Relaxed surfaces of GaAuO2 (P63/mmc)

Miller indices refer to the conventional cell with roughly a = 3.0 Å, c = 12.1 Å. A slab's termination, or an adsorbate's site, needn't be the most stable one. Unless it was free, the lattice is the bulk crystal's, which may come from another functional.

A (10-10) slab (8 Au, 8 Ga and 16 O atoms), relaxed in r2SCAN+rVV10:
32
Lattice="2.989 0 0 0 12.2995 0 0 0 23.7113" pbc="T T F"
O 0 7.141 7.129
Au 0 9.225 7.108
O 0 11.309 7.129
Ga 1.494 6.37 7.988
Ga 1.494 12.079 7.988
O 0 0.981 8.736
O 0 5.169 8.736
Au 0 3.075 8.756
O 1.494 7.14 9.76
Au 1.494 9.225 9.761
O 1.494 11.31 9.76
Ga 0 0.048 10.55
Ga 0 6.101 10.55
O 1.494 0.994 11.411
Au 1.494 3.075 11.393
O 1.494 5.156 11.411
O 0 7.144 12.3
Au 0 9.225 12.318
O 0 11.306 12.3
Ga 1.494 6.198 13.161
Ga 1.494 12.251 13.161
O 0 0.99 13.951
Au 0 3.075 13.951
O 0 5.16 13.951
O 1.494 7.131 14.975
Au 1.494 9.225 14.955
O 1.494 11.318 14.975
Ga 0 0.22 15.724
Ga 0 5.93 15.724
O 1.494 0.991 16.582
Au 1.494 3.075 16.603
O 1.494 5.159 16.582

A (21-30) slab (22 Au, 22 Ga and 44 O atoms), relaxed in r2SCAN+rVV10:
88
Lattice="7.9081 0 0 0 12.2995 0 0 0 24.656" pbc="T T F"
O 0.705 7.101 7.102
Au 0.71 9.225 7.131
O 0.705 11.348 7.102
Ga 2.18 0.023 7.65
O 3.729 0.991 7.678
Au 3.703 3.075 7.702
O 3.729 5.159 7.678
Ga 2.18 6.127 7.65
O 5.718 7.172 8.087
Au 5.718 9.225 8.08
O 5.718 11.277 8.087
Ga 7.364 6.407 8.435
Ga 7.364 12.042 8.435
O 0.983 1.002 8.763
Au 0.991 3.075 8.761
O 0.983 5.148 8.763
O 2.844 7.155 9.119
Au 2.869 9.225 9.097
O 2.844 11.295 9.119
Ga 4.552 0.011 9.244
Ga 4.552 6.139 9.244
O 6.209 0.989 9.618
Au 6.167 3.075 9.612
O 6.209 5.161 9.618
O 0.047 7.158 10.104
Au 0.048 9.225 10.118
O 0.047 11.292 10.104
Ga 1.706 0.027 10.443
Ga 1.706 6.122 10.443
O 3.386 0.991 10.67
Au 3.373 3.075 10.684
O 3.386 5.159 10.67
O 5.087 7.125 11.004
Au 5.101 9.225 11.026
O 5.087 11.324 11.004
Ga 6.757 0.018 11.317
Ga 6.757 6.131 11.317
O 0.547 0.992 11.687
Au 0.55 3.075 11.676
O 0.547 5.157 11.687
O 2.267 7.142 12.036
Au 2.284 9.225 12.049
O 2.267 11.308 12.036
Ga 3.954 0 12.328
Ga 3.954 6.15 12.328
O 5.641 0.992 12.62
Au 5.624 3.075 12.607
O 5.641 5.158 12.62
O 7.361 7.142 12.969
Au 7.359 9.225 12.98
O 7.361 11.307 12.969
Ga 1.151 6.168 13.339
Ga 1.151 12.281 13.339
Au 2.807 3.075 13.63
O 2.821 0.976 13.652
O 2.821 5.174 13.652
O 4.522 7.141 13.986
Au 4.535 9.225 13.972
O 4.522 11.308 13.986
Ga 6.202 6.177 14.213
Ga 6.202 12.272 14.213
Au 7.86 3.075 14.538
O 7.861 1.008 14.552
O 7.861 5.142 14.552
O 1.699 7.138 15.038
Au 1.741 9.225 15.044
O 1.699 11.311 15.038
Ga 3.356 6.161 15.412
Ga 3.356 12.289 15.412
O 5.064 1.005 15.537
O 5.064 5.145 15.537
Au 5.039 3.075 15.559
O 6.925 7.152 15.893
Au 6.917 9.225 15.895
O 6.925 11.298 15.893
Ga 0.544 0.258 16.221
Ga 0.544 5.892 16.221
O 2.19 1.023 16.569
Au 2.19 3.075 16.576
O 2.19 5.127 16.569
Ga 5.728 6.173 17.006
O 4.179 7.141 16.978
Au 4.205 9.225 16.954
O 4.179 11.308 16.978
Ga 5.728 12.276 17.006
Au 7.198 3.075 17.525
O 7.203 0.951 17.554
O 7.203 5.198 17.554

A (10-10) slab (12 Au, 12 Ga and 24 O atoms), relaxed in r2SCAN+rVV10 with the first 22 atoms held:
48
Lattice="2.989 0 0 0 12.2995 0 0 0 28.8884" pbc="T T F"
O 1.494 0.989 11.424
Au 1.494 3.075 11.424
O 1.494 5.16 11.424
O 0 7.139 12.287
Au 0 9.225 12.287
O 0 11.31 12.287
Ga 1.494 0 13.15
Ga 1.494 6.15 13.15
O 0 0.989 14.013
Au 0 3.075 14.013
O 0 5.16 14.013
O 1.494 7.139 14.876
Au 1.494 9.225 14.876
O 1.494 11.31 14.876
Ga 0 0 15.738
Ga 0 6.15 15.738
O 1.494 0.989 16.601
Au 1.494 3.075 16.601
O 1.494 5.16 16.601
O 0 7.139 17.464
Au 0 9.225 17.464
O 0 11.31 17.464
O 0 7.136 7.13
Au 0 9.225 7.108
O 0 11.313 7.13
Ga 1.494 6.367 7.99
Ga 1.494 12.082 7.99
O 0 0.982 8.748
O 0 5.168 8.748
Au 0 3.075 8.777
O 1.494 7.14 9.755
Au 1.494 9.225 9.751
O 1.494 11.309 9.755
Ga 0 0.033 10.555
Ga 0 6.117 10.555
Ga 1.494 6.183 18.333
Ga 1.494 12.267 18.333
O 0 0.99 19.133
Au 0 3.075 19.138
O 0 5.16 19.133
O 1.494 7.132 20.14
Au 1.494 9.225 20.111
O 1.494 11.317 20.14
Ga 0 0.217 20.898
Ga 0 5.932 20.898
O 1.494 0.987 21.759
Au 1.494 3.075 21.78
O 1.494 5.163 21.759
